Relaxed structures from a DFT study of the gas-phase ligand exchange WO2Cl2 + Si2H6 → WH(O)2Cl + SiH3SiH2Cl

They can include metastable forms and fragments. Learned potentials proposed many of the starting structures.

The products' complex (2 Cl, 6 H, 2 O, 2 Si and 1 W atoms, singlet), relaxed in ωB97X-D3(BJ):
13
pbc="F F F"
W 0.894 1.287 1.644
Cl -0.583 2.953 1.167
Cl -1.526 -0.231 1.295
O 1.403 0.307 0.348
O 2.275 2.073 2.209
Si -0.247 -0.276 -2.068
H -1.178 -0.643 -3.171
H 1.143 -0.564 -2.492
H -0.429 1.158 -1.743
Si -0.802 -1.545 -0.193
H 0.303 -2.304 0.428
H -1.956 -2.451 -0.41
H 0.704 0.236 2.985
